Relaxed point defects in Y6Ni2Rh (Immm)

Each is one defect in a periodic cell, named by the atoms that it adds and removes. Nearby atoms may have rearranged, and its site needn't be the most stable one. Unless it was free, the lattice is the bulk crystal's, which may come from another functional.

One Y vacancy (Ni12Rh6Y35, net moment 1.4 μB), relaxed in r2SCAN:
53
Lattice="-9.5062 0 0 0 9.5388 0 23.7654 -14.3083 -14.1888" pbc="T T T"
Ni 14.258 -6.399 -14.066
Rh 19.011 -5.037 -14.124
Ni 14.258 -13.138 -13.877
Y 16.165 -11.241 -13.888
Y 21.857 -11.241 -13.888
Ni 19.011 -10.091 -13.122
Y 12.546 -4.971 -12.426
Y 15.97 -4.971 -12.426
Y 19.011 -3.139 -11.994
Ni 14.258 -11.64 -11.757
Y 19.011 -6.572 -11.779
Y 14.258 -8.301 -11.705
Y 11.274 -9.635 -11.081
Y 17.241 -9.635 -11.081
Y 12.393 -2.986 -9.661
Y 16.123 -2.986 -9.661
Ni 9.505 -1.648 -9.594
Rh 9.505 -4.848 -9.49
Ni 9.505 -8.084 -9.44
Y 7.044 -6.501 -9.408
Y 11.966 -6.501 -9.408
Rh 14.258 -0.373 -9.396
Ni 14.258 -4.98 -8.859
Y 7.721 -0.073 -7.839
Y 11.289 -0.073 -7.839
Y 9.505 -3.076 -7.24
Y 4.752 1.696 -7.175
Y 4.752 -1.698 -7.079
Y 9.505 -6.573 -6.923
Y 3.03 -4.746 -6.467
Y 6.473 -4.746 -6.467
Ni 9.505 0.034 -5.859
Rh -0.001 -4.712 -4.804
Y 2.23 -1.682 -4.769
Y 7.274 -1.682 -4.769
Ni 4.752 -3.319 -4.724
Rh 4.752 0.011 -4.679
Y 2.403 1.66 -4.68
Y 7.1 1.66 -4.68
Ni 4.752 3.274 -4.7
Ni -0.001 0.035 -3.661
Y -2.967 4.752 -3.059
Y 2.964 4.752 -3.059
Y -0.001 3.021 -2.612
Y -0.001 6.601 -2.57
Y -4.754 -1.702 -2.334
Y -4.754 1.912 -1.804
Y -1.746 0.002 -1.602
Y 1.743 0.002 -1.602
Ni -4.754 4.873 -1.051
Rh -0.001 5.041 -0.28
Y -6.934 6.428 -0.03
Y -2.575 6.428 -0.03
